Relaxed structures from a DFT study of Li on Al's site next to O on N's site in AlN (P63mc)

They can include metastable forms and reference structures, such as a clean host or a free molecule. Learned potentials proposed many of the starting structures, and made any amorphous part.

A periodic cell (Al149LiN149O, charge +1, net moment 2 μB), relaxed in DD-r2SCAN (23.6% exact exchange):
300
Lattice="15.468 0 0 -7.734 13.3956 0 0 0 14.8518" pbc="T T T"
Al 0.006 1.782 0
Al 3.089 1.788 0
Al 6.168 1.797 0.004
Al 9.215 1.823 0.042
Al 12.431 1.82 0.041
Al -1.541 4.472 0.003
Al 1.546 4.465 0
Al 4.636 4.468 0
Al 7.725 4.475 0.003
Al 10.826 4.468 0.004
Al -3.094 7.144 0
Al -0.004 7.135 0.003
Al 3.1 7.14 0
Al 6.193 7.138 0.001
Al 9.285 7.142 0
Al -4.637 9.82 0
Al -1.55 9.822 0.004
Al 1.545 9.757 0.041
Al 4.665 9.785 0.003
Al 7.749 9.814 0
Al -6.18 12.5 0.001
Al -3.107 12.505 0.003
Al -0.066 12.54 0.042
Al 6.232 12.499 0.003
N -0.008 1.78 1.887
N 3.089 1.786 1.889
N 6.183 1.788 1.892
N 9.269 1.792 1.905
N 12.375 1.786 1.902
N -1.55 4.464 1.891
N 1.544 4.467 1.889
N 4.637 4.468 1.889
N 7.731 4.468 1.892
N 10.826 4.463 1.892
N -3.094 7.144 1.89
N -0.001 7.146 1.891
N 6.185 7.15 1.889
N 9.28 7.144 1.89
N 3.094 7.153 1.887
N -4.641 9.823 1.89
N -1.546 9.825 1.892
N 1.546 9.822 1.902
N 4.642 9.84 1.87
N 7.735 9.822 1.887
N -6.193 12.501 1.889
N -3.098 12.503 1.892
N -0.011 12.509 1.905
N 3.082 12.508 1.924
N 6.174 12.492 1.87
Al 1.544 0.892 2.477
Al 4.635 0.894 2.479
Al 7.725 0.898 2.499
Al 10.819 0.874 2.475
Al 13.918 0.886 2.484
Al -0.002 3.571 2.476
Al 3.091 3.573 2.476
Al 6.183 3.576 2.479
Al 9.278 3.58 2.489
Al 12.372 3.576 2.488
Al -1.548 6.252 2.479
Al 1.546 6.253 2.476
Al 4.64 6.253 2.477
Al 7.733 6.255 2.478
Al 10.827 6.252 2.477
Al -3.095 8.929 2.477
Al -0.005 8.93 2.488
Al 3.098 8.936 2.484
Al 6.189 8.935 2.477
Al 9.283 8.929 2.477
Al -4.645 11.608 2.478
Al -1.555 11.607 2.489
Al 1.558 11.626 2.475
Al 4.611 11.626 2.48
Al 7.73 11.605 2.477
N 1.544 0.893 4.365
N 4.637 0.894 4.367
N 7.73 0.895 4.381
N 10.824 0.901 4.376
N 13.919 0.888 4.369
N -0.002 3.571 4.365
N 3.092 3.573 4.365
N 6.184 3.574 4.367
N 9.278 3.576 4.374
N 12.374 3.573 4.373
N -1.547 6.251 4.367
N 1.547 6.253 4.365
N 4.639 6.253 4.365
N 7.732 6.254 4.367
N 10.827 6.252 4.366
N -3.095 8.93 4.366
N -0.002 8.93 4.373
N 3.096 8.934 4.369
N 6.184 8.933 4.364
N 9.279 8.931 4.366
N -4.644 11.61 4.367
N -1.552 11.609 4.374
N 1.537 11.607 4.376
N 4.642 11.608 4.373
N 7.729 11.61 4.364
Al 3.089 12.505 4.943
Al -0.001 1.786 4.952
Al 3.09 1.787 4.951
Al 6.181 1.789 4.956
Al 9.28 1.789 4.959
Al 12.371 1.786 4.956
Al -1.546 4.466 4.953
Al 1.545 4.465 4.95
Al 4.637 4.467 4.951
Al 7.73 4.468 4.954
Al 10.826 4.468 4.955
Al -3.095 7.144 4.952
Al -0.001 7.143 4.953
Al 3.093 7.145 4.952
Al 6.185 7.146 4.951
Al 9.28 7.145 4.951
Al -4.642 9.823 4.951
Al -1.55 9.822 4.955
Al 1.545 9.826 4.956
Al 4.641 9.826 4.959
Al 7.733 9.823 4.951
Al -6.19 12.503 4.951
Al -3.099 12.504 4.954
Al -0.004 12.501 4.959
Al 6.185 12.499 4.959
N -0.001 1.786 6.842
N 3.091 1.787 6.842
N 6.182 1.788 6.844
N 12.374 1.785 6.85
N -1.546 4.465 6.843
N 1.546 4.465 6.841
N 4.638 4.466 6.842
N 7.731 4.466 6.843
N 10.827 4.466 6.844
N -3.094 7.144 6.842
N 0 7.143 6.843
N 3.093 7.144 6.842
N 6.186 7.145 6.842
N 9.28 7.144 6.842
N -4.641 9.823 6.842
N -1.549 9.823 6.844
N 1.547 9.823 6.85
N 4.641 9.824 6.85
N 7.733 9.823 6.842
N -6.189 12.502 6.842
N -3.097 12.504 6.843
N 3.093 12.502 6.847
N 6.187 12.501 6.85
N 9.28 1.787 6.851
N -0.002 12.502 6.851
Al 1.546 0.893 7.425
Al 4.637 0.894 7.426
Al 7.728 0.896 7.422
Al 10.826 0.892 7.426
Al 13.923 0.893 7.425
Al 0 3.573 7.425
Al 3.092 3.573 7.425
Al 6.184 3.574 7.426
Al 9.279 3.576 7.424
Al 12.374 3.575 7.423
Al -1.548 6.251 7.425
Al 1.546 6.25 7.425
Al 4.64 6.251 7.425
Al 7.733 6.252 7.425
Al 10.827 6.253 7.426
Al -3.095 8.929 7.426
Al -0.003 8.928 7.423
Al 3.094 8.927 7.425
Al 6.189 8.929 7.426
Al 9.281 8.929 7.424
Al -4.642 11.609 7.425
Al -1.552 11.608 7.424
Al 1.547 11.61 7.426
Al 4.64 11.609 7.427
Al 7.736 11.608 7.426
N 1.547 0.892 9.317
N 4.638 0.893 9.318
N 7.728 0.896 9.314
N 10.827 0.889 9.332
N 13.925 0.891 9.319
N 0 3.572 9.317
N 3.092 3.572 9.317
N 6.185 3.573 9.318
N 9.28 3.575 9.316
N 12.374 3.575 9.315
N -1.547 6.251 9.317
N 1.547 6.251 9.317
N 4.64 6.251 9.317
N 7.735 6.251 9.316
N 10.828 6.251 9.317
N -3.094 8.929 9.317
N -0.003 8.928 9.315
N 3.096 8.927 9.319
N 6.19 8.928 9.32
N 9.282 8.929 9.316
N -4.641 11.608 9.316
N -1.55 11.608 9.316
N 1.55 11.611 9.332
N 4.643 11.608 9.331
N 7.736 11.608 9.32
Al 0.004 1.788 9.898
Al 3.093 1.787 9.899
Al 6.182 1.789 9.898
Al 9.271 1.792 9.884
Al 12.382 1.793 9.884
Al -1.546 4.467 9.898
Al 1.547 4.465 9.899
Al 4.639 4.465 9.899
Al 7.732 4.467 9.898
Al 10.827 4.467 9.898
Al -3.094 7.144 9.899
Al -0.001 7.142 9.898
Al 3.094 7.139 9.898
Al 6.189 7.14 9.897
Al 9.282 7.143 9.898
Al -4.639 9.822 9.898
Al -1.549 9.822 9.898
Al 1.544 9.813 9.884
Al 4.644 9.814 9.894
Al 7.739 9.82 9.897
Al -6.183 12.503 9.897
Al -3.097 12.503 9.898
Al -0.011 12.507 9.884
Al 3.099 12.499 9.894
Al 6.197 12.503 9.894
N 0 1.785 11.793
N 3.092 1.787 11.791
N 6.184 1.787 11.792
N 9.273 1.786 11.779
N 12.381 1.788 11.779
N -1.546 4.464 11.791
N 1.546 4.465 11.793
N 4.638 4.465 11.792
N 7.732 4.464 11.79
N 10.827 4.461 11.792
N -3.093 7.143 11.792
N 0.001 7.143 11.791
N 3.094 7.144 11.793
N 6.188 7.14 11.79
N 9.282 7.142 11.791
N -4.638 9.823 11.791
N -1.544 9.825 11.792
N 1.548 9.816 11.779
N 4.645 9.818 11.797
N 7.738 9.821 11.79
N -6.184 12.503 11.79
N -3.094 12.504 11.79
N -0.005 12.509 11.779
N 3.111 12.492 11.837
N 6.194 12.501 11.797
Al 10.827 0.905 12.298
Al 1.536 11.603 12.298
Al 4.672 11.591 12.332
Al 1.549 0.892 12.373
Al 4.637 0.894 12.373
Al 7.726 0.897 12.369
Al 13.925 0.896 12.364
Al 0.001 3.573 12.373
Al 3.093 3.572 12.374
Al 6.184 3.574 12.373
Al 9.277 3.575 12.37
Al 12.376 3.576 12.369
Al 1.546 6.25 12.373
Al 4.642 6.249 12.373
Al 7.737 6.249 12.372
Al -1.547 6.251 12.372
Al 10.829 6.25 12.374
Al -3.093 8.929 12.374
Al -0.003 8.926 12.369
Al 3.092 8.925 12.364
Al 6.2 8.919 12.369
Al 9.287 8.926 12.373
Al -4.638 11.607 12.372
Al -1.552 11.61 12.37
Al 7.75 11.603 12.369
N 10.822 1.111 14.198
N 1.355 11.505 14.198
O 4.791 11.522 14.192
N 1.544 0.888 14.265
N 4.635 0.893 14.267
N 7.724 0.898 14.267
N 13.909 0.87 14.262
N -0.004 3.567 14.267
N 3.091 3.573 14.266
N 6.184 3.576 14.267
N 9.275 3.58 14.264
N 12.378 3.575 14.264
N 10.83 6.248 14.266
N -1.547 6.251 14.265
N 1.549 6.256 14.267
N 4.642 6.255 14.265
N 7.736 6.253 14.264
N -3.09 8.929 14.266
N -0.002 8.925 14.264
N 6.198 8.926 14.261
N 9.287 8.926 14.264
N 3.107 8.952 14.262
N -4.641 11.606 14.264
N -1.557 11.61 14.264
N 7.743 11.601 14.261
Li 3.207 12.437 14.825

A periodic cell (Al149LiN149O, net moment 1 μB), relaxed in DD-r2SCAN (23.6% exact exchange):
300
Lattice="15.468 0 0 -7.734 13.3956 0 0 0 14.8518" pbc="T T T"
Al 0 1.787 0
Al 3.092 1.787 0
Al 6.187 1.787 0
Al 9.28 1.786 -0.001
Al 12.374 1.786 0.001
Al -1.546 4.466 -0.001
Al 1.546 4.465 0
Al 4.64 4.466 0
Al 7.734 4.459 0.014
Al 10.827 4.462 -0.001
Al 0.001 7.145 -0.001
Al 3.093 7.145 0
Al 6.181 7.149 0.014
Al 9.286 7.148 -0.001
Al -1.546 9.825 -0.001
Al 1.546 9.824 0
Al 4.639 9.824 -0.001
Al 7.73 9.826 -0.001
Al -6.187 12.504 -0.001
Al -3.093 12.504 -0.001
Al 0 12.503 0
Al 3.092 12.503 0
Al 6.186 12.504 0.001
N -0.001 1.786 1.891
N 3.092 1.787 1.891
N 6.186 1.788 1.891
N 9.279 1.788 1.89
N 12.373 1.786 1.891
N -1.548 4.466 1.889
N 1.546 4.465 1.891
N 4.64 4.466 1.891
N 7.733 4.467 1.9
N 10.825 4.466 1.89
N -3.096 7.144 1.888
N -0.001 7.145 1.89
N 3.094 7.144 1.891
N 6.187 7.144 1.9
N 9.279 7.144 1.888
N -4.643 9.823 1.888
N -1.548 9.824 1.89
N 1.546 9.824 1.891
N 4.641 9.823 1.89
N 7.733 9.822 1.89
N -6.188 12.503 1.889
N -3.095 12.503 1.89
N -0.001 12.504 1.891
N 3.092 12.503 1.89
N 6.186 12.502 1.891
Al 1.545 0.892 2.476
Al 4.638 0.892 2.475
Al 7.733 0.893 2.476
Al 10.827 0.893 2.475
Al 13.92 0.893 2.475
Al -0.002 3.572 2.476
Al 3.091 3.572 2.475
Al 6.185 3.572 2.48
Al 9.282 3.572 2.48
Al 12.374 3.573 2.475
Al -1.549 6.251 2.475
Al 1.544 6.251 2.475
Al 4.638 6.251 2.48
Al 7.737 6.254 2.486
Al 10.826 6.253 2.479
Al -3.095 8.931 2.475
Al -0.002 8.931 2.475
Al 3.092 8.931 2.476
Al 6.186 8.933 2.48
Al 9.281 8.93 2.479
Al -4.642 11.609 2.475
Al -1.548 11.609 2.475
Al 1.546 11.61 2.475
Al 4.639 11.61 2.475
Al 7.734 11.61 2.475
N 1.544 0.892 4.366
N 4.638 0.892 4.366
N 7.732 0.893 4.366
N 10.825 0.893 4.366
N 13.919 0.893 4.365
N -0.003 3.572 4.366
N 3.091 3.572 4.366
N 6.185 3.572 4.371
N 9.278 3.572 4.369
N 12.372 3.573 4.364
N -1.55 6.251 4.364
N 1.544 6.251 4.366
N 4.638 6.251 4.371
N 7.734 6.252 4.382
N 10.821 6.254 4.369
N -3.096 8.93 4.363
N -0.002 8.93 4.365
N 3.092 8.93 4.366
N 6.185 8.93 4.369
N 9.279 8.925 4.37
N -4.643 11.608 4.364
N -1.549 11.609 4.365
N 1.545 11.61 4.366
N 4.638 11.609 4.366
N 7.733 11.609 4.364
Al -0.003 1.786 4.951
Al 3.09 1.784 4.951
Al 6.184 1.782 4.95
Al 9.28 1.784 4.952
Al 12.373 1.787 4.951
Al -1.551 4.467 4.953
Al 1.542 4.465 4.951
Al 4.635 4.463 4.952
Al 7.733 4.462 4.952
Al 10.828 4.468 4.955
Al -3.097 7.145 4.957
Al -0.005 7.144 4.951
Al 3.088 7.145 4.95
Al 6.183 7.147 4.952
Al 9.284 7.147 4.977
Al -4.642 9.822 4.957
Al -1.551 9.822 4.952
Al 1.543 9.823 4.951
Al 4.638 9.825 4.952
Al 7.736 9.824 4.955
Al -6.189 12.5 4.953
Al -3.097 12.5 4.951
Al -0.003 12.501 4.951
Al 3.092 12.503 4.95
Al 6.187 12.502 4.951
N -0.002 1.786 6.842
N 3.091 1.784 6.841
N 6.184 1.783 6.841
N 9.278 1.785 6.843
N 12.372 1.785 6.84
N -1.551 4.466 6.843
N 1.543 4.465 6.841
N 4.635 4.463 6.843
N 10.825 4.46 6.837
N -3.096 7.147 6.839
N -0.003 7.145 6.841
N 3.089 7.145 6.841
N -4.64 9.822 6.839
N -1.548 9.824 6.842
N 1.545 9.823 6.841
N 4.637 9.823 6.843
N 7.728 9.825 6.837
N -6.189 12.5 6.844
N -3.095 12.501 6.841
N -0.002 12.502 6.841
N 3.091 12.502 6.841
N 6.184 12.503 6.84
N 7.728 4.462 6.852
N 6.181 7.142 6.852
N 9.268 7.138 6.882
Al 1.543 0.89 7.427
Al 4.636 0.888 7.425
Al 7.732 0.891 7.425
Al 10.828 0.893 7.425
Al 13.918 0.892 7.426
Al -0.006 3.572 7.427
Al 3.085 3.568 7.425
Al 6.177 3.564 7.422
Al 9.288 3.571 7.422
Al 12.371 3.572 7.432
Al 4.627 6.248 7.422
Al 7.721 6.245 7.389
Al -1.554 6.254 7.434
Al 1.539 6.251 7.425
Al -3.099 8.928 7.433
Al -0.004 8.93 7.427
Al 3.09 8.931 7.425
Al 6.189 8.938 7.422
Al -4.642 11.604 7.434
Al -1.55 11.608 7.427
Al 1.545 11.609 7.425
Al 4.639 11.611 7.425
Al 7.731 11.608 7.432
Al 10.836 6.245 7.476
Al 9.278 8.942 7.476
N 1.544 0.894 9.318
N 4.64 0.897 9.316
N 7.733 0.895 9.317
N 10.823 0.893 9.317
N 13.918 0.892 9.317
N 12.381 3.549 9.32
N -0.001 3.571 9.318
N 3.088 3.57 9.316
N 6.178 3.569 9.315
N 9.271 3.583 9.314
N 4.632 6.246 9.315
O 7.576 6.161 9.252
N 10.907 6.192 9.316
N -1.529 6.254 9.321
N 1.549 6.251 9.316
N -3.09 8.934 9.32
N 0.003 8.933 9.318
N 3.094 8.93 9.317
N 6.191 8.918 9.314
N 9.268 9.03 9.316
N -4.63 11.625 9.321
N -1.544 11.612 9.318
N 1.546 11.61 9.316
N 4.637 11.608 9.317
N 7.716 11.628 9.32
Li 9.287 7.149 9.679
Al -0.004 1.785 9.9
Al 3.089 1.783 9.9
Al 6.183 1.779 9.899
Al 9.28 1.788 9.898
Al 12.375 1.78 9.902
Al 7.723 4.433 9.889
Al -1.553 4.468 9.896
Al 1.541 4.465 9.9
Al 4.628 4.459 9.899
Al 10.841 4.476 9.896
Al -3.109 7.135 9.892
Al 0.001 7.147 9.901
Al 3.085 7.146 9.899
Al 6.153 7.152 9.889
Al -4.657 9.816 9.892
Al -1.55 9.822 9.9
Al 1.546 9.825 9.9
Al 4.641 9.823 9.898
Al 7.749 9.831 9.896
Al -6.189 12.498 9.896
Al -3.092 12.504 9.901
Al 0 12.502 9.9
Al 3.091 12.502 9.9
Al 6.182 12.508 9.902
N -0.002 1.786 11.793
N 3.094 1.787 11.792
N 6.189 1.789 11.791
N 9.278 1.79 11.79
N 12.374 1.78 11.795
N 10.833 4.449 11.797
N -1.546 4.465 11.793
N 1.547 4.466 11.792
N 4.639 4.466 11.79
N 7.73 4.477 11.766
N -3.076 7.149 11.796
N 0.009 7.148 11.794
N 3.096 7.146 11.791
N 6.195 7.136 11.766
N -4.628 9.837 11.796
N -1.542 9.827 11.794
N 1.549 9.825 11.792
N 4.642 9.82 11.79
N 7.722 9.837 11.797
N -6.188 12.505 11.793
N -3.087 12.51 11.794
N 0.002 12.505 11.792
N 3.092 12.503 11.792
N 6.181 12.507 11.795
N 9.28 7.145 12.016
Al 1.545 0.894 12.374
Al 4.64 0.896 12.377
Al 7.734 0.893 12.376
Al 10.826 0.893 12.376
Al 13.92 0.893 12.378
Al -0.001 3.572 12.374
Al 3.09 3.571 12.377
Al 6.181 3.568 12.372
Al 9.285 3.574 12.372
Al 12.381 3.563 12.375
Al 4.633 6.249 12.372
Al 7.685 6.224 12.405
Al 10.888 6.221 12.366
Al -1.536 6.253 12.372
Al 1.548 6.252 12.377
Al -3.089 8.934 12.373
Al 0.002 8.933 12.376
Al 3.093 8.932 12.376
Al 6.19 8.934 12.372
Al 9.284 8.999 12.366
Al -4.634 11.62 12.372
Al -1.545 11.611 12.376
Al 1.546 11.61 12.376
Al 4.639 11.61 12.376
Al 7.728 11.621 12.375
N 1.547 0.895 14.267
N 4.641 0.897 14.268
N 7.733 0.895 14.267
N 10.825 0.894 14.267
N 13.921 0.894 14.269
N 0.001 3.572 14.267
N 3.095 3.574 14.268
N 6.19 3.576 14.263
N 9.275 3.575 14.264
N 12.374 3.571 14.268
N 7.728 6.249 14.278
N 10.831 6.25 14.264
N -1.544 6.251 14.266
N 1.55 6.251 14.268
N 4.644 6.254 14.263
N -3.092 8.932 14.267
N 0.001 8.931 14.268
N 3.094 8.93 14.267
N 6.186 8.925 14.264
N 9.28 8.935 14.263
N -4.64 11.614 14.266
N -1.546 11.612 14.268
N 1.546 11.61 14.268
N 4.639 11.609 14.267
N 7.732 11.612 14.268
Al -3.088 7.148 14.85
Al -4.635 9.828 14.85

A periodic cell (Al149LiN149O, charge -1), relaxed in DD-r2SCAN (23.6% exact exchange):
300
Lattice="15.468 0 0 -7.734 13.3956 0 0 0 14.8518" pbc="T T T"
Al -0.01 1.782 0
Al 3.091 1.787 0.002
Al 6.193 1.783 0
Al 12.344 1.783 -0.001
Al -1.546 4.468 0.004
Al 1.546 4.465 0.002
Al 4.638 4.466 0.002
Al 7.731 4.466 0.003
Al -3.092 7.143 0
Al -0.002 7.142 0.004
Al 6.187 7.142 0.002
Al 9.282 7.141 0.001
Al 3.092 7.154 0
Al -4.637 9.824 0.001
Al 4.645 9.806 0
Al 7.739 9.82 0.001
Al 1.534 9.851 -0.001
Al -6.186 12.503 0.002
Al -3.096 12.505 0.003
Li 3.029 12.539 0.028
Al 6.204 12.507 0
N -0.004 1.782 1.891
N 3.089 1.787 1.893
N 6.182 1.789 1.894
N 9.274 1.793 1.896
N 12.38 1.794 1.897
N -1.544 4.468 1.896
N 1.546 4.465 1.893
N 4.637 4.468 1.893
N 7.728 4.471 1.895
N 10.827 4.467 1.892
N -3.094 7.144 1.893
N -0.001 7.14 1.896
N 3.095 7.149 1.891
N 6.185 7.148 1.893
N 9.279 7.145 1.893
N -4.642 9.824 1.893
N -1.549 9.823 1.892
N 1.542 9.814 1.897
N 4.646 9.835 1.874
N 7.736 9.822 1.892
N -6.192 12.502 1.893
N -3.101 12.504 1.895
N -0.009 12.504 1.896
N 6.18 12.491 1.874
N 3.104 12.496 2.031
Al 1.543 0.893 2.475
Al 4.64 0.894 2.475
Al 7.739 0.89 2.468
Al 10.826 0.869 2.456
Al 13.908 0.89 2.47
Al -0.003 3.57 2.475
Al 3.092 3.573 2.476
Al 6.186 3.572 2.475
Al 9.279 3.567 2.47
Al 12.373 3.569 2.473
Al 10.827 6.249 2.474
Al -1.547 6.251 2.478
Al 1.547 6.254 2.475
Al 4.638 6.254 2.475
Al 7.732 6.252 2.477
Al -3.092 8.931 2.474
Al 0.002 8.933 2.473
Al 3.089 8.943 2.47
Al 6.185 8.936 2.474
Al 9.281 8.93 2.477
Al -4.642 11.61 2.477
Al -1.543 11.613 2.47
Al 1.566 11.622 2.456
Al 4.615 11.624 2.493
Al 7.728 11.609 2.474
N 1.546 0.893 4.368
N 4.637 0.894 4.367
N 7.73 0.895 4.367
N 10.827 0.916 4.377
N 13.922 0.888 4.365
N 0 3.571 4.368
N 3.092 3.573 4.368
N 6.184 3.574 4.367
N 9.277 3.58 4.366
N 12.376 3.578 4.368
N -1.548 6.252 4.37
N 1.547 6.251 4.368
N 4.64 6.252 4.368
N 7.732 6.254 4.369
N 10.826 6.254 4.367
N -3.096 8.93 4.367
N -0.004 8.926 4.368
N 3.098 8.932 4.365
N 6.187 8.929 4.366
N 9.279 8.931 4.369
N -4.644 11.609 4.369
N -1.556 11.609 4.366
N 1.526 11.598 4.377
N 4.664 11.596 4.392
N 7.735 11.61 4.366
Al -0.004 1.784 4.949
Al 6.188 1.785 4.947
Al 9.281 1.789 4.944
Al 12.37 1.787 4.946
Al -1.548 4.466 4.95
Al 7.733 4.466 4.949
Al 10.826 4.464 4.947
Al -0.001 7.145 4.95
Al 3.093 7.148 4.949
Al -1.547 9.825 4.947
Al 1.543 9.826 4.946
Al -3.095 12.503 4.949
Al -0.002 12.501 4.944
Al 3.089 12.505 4.898
Al 3.092 1.786 4.951
Al 1.546 4.466 4.951
Al 4.639 4.466 4.951
Al -3.095 7.145 4.95
Al 6.186 7.145 4.951
Al 9.28 7.144 4.951
Al -4.641 9.824 4.951
Al 4.642 9.823 4.96
Al 7.732 9.824 4.951
Al -6.188 12.503 4.951
Al 6.189 12.501 4.96
N 0 1.787 6.841
N 3.092 1.787 6.843
N 6.183 1.788 6.839
N 9.277 1.79 6.839
N 12.378 1.788 6.841
N -1.546 4.466 6.842
N 1.546 4.465 6.843
N 4.639 4.466 6.843
N 7.732 4.467 6.841
N 10.827 4.467 6.84
N -3.095 7.145 6.843
N -0.001 7.143 6.842
N 3.093 7.143 6.841
N 6.187 7.145 6.844
N 9.28 7.145 6.843
N -4.641 9.823 6.843
N -1.549 9.823 6.84
N 1.547 9.818 6.841
N 7.733 9.823 6.844
N -6.188 12.502 6.844
N -3.097 12.503 6.841
N -0.005 12.504 6.839
N 3.094 12.502 6.819
N 4.641 9.819 6.851
N 6.191 12.504 6.851
Al 1.545 0.894 7.427
Al 4.64 0.893 7.425
Al 7.733 0.893 7.42
Al 10.826 0.888 7.41
Al 13.92 0.895 7.427
Al -0.001 3.572 7.426
Al 3.093 3.572 7.427
Al 6.187 3.572 7.425
Al 9.28 3.571 7.423
Al 12.373 3.571 7.423
Al 10.827 6.25 7.427
Al -1.547 6.251 7.426
Al 1.546 6.252 7.426
Al 4.639 6.252 7.427
Al 7.733 6.25 7.427
Al -3.092 8.931 7.427
Al 0 8.932 7.423
Al 3.091 8.93 7.427
Al 6.186 8.93 7.431
Al 9.281 8.93 7.427
Al -4.64 11.61 7.427
Al -1.546 11.61 7.423
Al 1.55 11.614 7.41
Al 4.633 11.614 7.417
Al 7.733 11.61 7.431
N 1.546 0.893 9.318
N 4.639 0.893 9.316
N 7.731 0.895 9.307
N 10.826 0.89 9.305
N 13.923 0.893 9.317
N 0 3.572 9.317
N 3.093 3.572 9.318
N 6.186 3.573 9.316
N 9.281 3.574 9.312
N 12.373 3.574 9.312
N -1.547 6.251 9.317
N 1.546 6.251 9.317
N 4.64 6.251 9.318
N 7.734 6.251 9.318
N 10.828 6.251 9.318
N -3.093 8.93 9.318
N -0.002 8.93 9.312
N 3.095 8.929 9.317
N 6.188 8.93 9.323
N 9.281 8.93 9.319
N -4.641 11.609 9.318
N -1.549 11.608 9.312
N 1.549 11.612 9.305
N 4.639 11.61 9.317
N 7.735 11.609 9.323
Al -0.002 1.786 9.903
Al 3.094 1.786 9.903
Al 6.19 1.784 9.902
Al 9.281 1.783 9.898
Al 12.368 1.784 9.898
Al -1.55 4.464 9.903
Al 1.545 4.466 9.903
Al 4.641 4.464 9.903
Al 7.736 4.462 9.903
Al 10.827 4.461 9.904
Al -3.093 7.144 9.904
Al -0.001 7.147 9.903
Al 3.092 7.146 9.903
Al 6.187 7.142 9.903
Al 9.281 7.142 9.903
Al -4.638 9.823 9.903
Al -1.544 9.826 9.904
Al 1.545 9.829 9.898
Al 4.637 9.825 9.899
Al 7.735 9.823 9.904
Al -6.186 12.503 9.903
Al -3.09 12.502 9.903
Al 0.003 12.504 9.898
Al 3.088 12.505 9.911
Al 6.184 12.504 9.899
N 0 1.785 11.794
N 3.092 1.786 11.793
N 6.184 1.787 11.791
N 9.274 1.786 11.776
N 12.379 1.787 11.776
N -1.547 4.465 11.791
N 1.546 4.465 11.794
N 4.639 4.466 11.793
N 7.733 4.465 11.792
N 10.827 4.463 11.794
N -3.094 7.144 11.794
N -0.001 7.144 11.791
N 3.094 7.144 11.794
N 6.187 7.143 11.793
N 9.281 7.143 11.794
N -4.64 9.823 11.794
N -1.545 9.825 11.794
N 1.548 9.818 11.776
N 4.642 9.825 11.798
N 7.736 9.822 11.795
N -6.187 12.503 11.793
N -3.094 12.503 11.792
N -0.003 12.508 11.776
N 3.102 12.497 11.805
N 6.186 12.5 11.798
Al 1.546 0.894 12.379
Al 4.643 0.893 12.379
Al 7.739 0.89 12.38
Al 10.824 0.897 12.421
Al 13.911 0.899 12.373
Al -0.003 3.573 12.378
Al 3.093 3.572 12.378
Al 6.188 3.57 12.379
Al 9.28 3.561 12.386
Al 12.373 3.564 12.385
Al 7.735 6.247 12.379
Al 10.829 6.246 12.38
Al -1.546 6.25 12.38
Al 1.544 6.253 12.378
Al 4.639 6.251 12.379
Al -3.089 8.932 12.38
Al 0.006 8.935 12.385
Al 3.084 8.936 12.373
Al 6.189 8.928 12.377
Al 9.284 8.928 12.379
Al -4.637 11.61 12.379
Al -1.537 11.615 12.386
Al 1.541 11.61 12.421
Al 4.638 11.611 12.353
Al 7.737 11.609 12.377
N 10.833 1.007 14.238
N 1.451 11.547 14.238
O 4.81 11.511 14.193
N 1.543 0.893 14.27
N 4.634 0.897 14.27
N 7.727 0.897 14.267
N 13.913 0.879 14.264
N 0.001 3.57 14.269
N 3.091 3.573 14.269
N 6.181 3.575 14.27
N 9.265 3.59 14.271
N 12.39 3.59 14.271
N -1.545 6.25 14.27
N 1.549 6.251 14.269
N 4.638 6.254 14.27
N 7.731 6.256 14.269
N 10.828 6.252 14.27
N -3.094 8.929 14.27
N -0.008 8.907 14.271
N 3.102 8.944 14.263
N 6.191 8.928 14.268
N 9.283 8.929 14.269
N -4.646 11.61 14.269
N -1.57 11.614 14.271
N 7.738 11.607 14.268
Al 9.303 1.772 14.845
Al 10.826 4.456 14.848
Al -1.539 9.829 14.848
Al 0.023 12.49 14.845
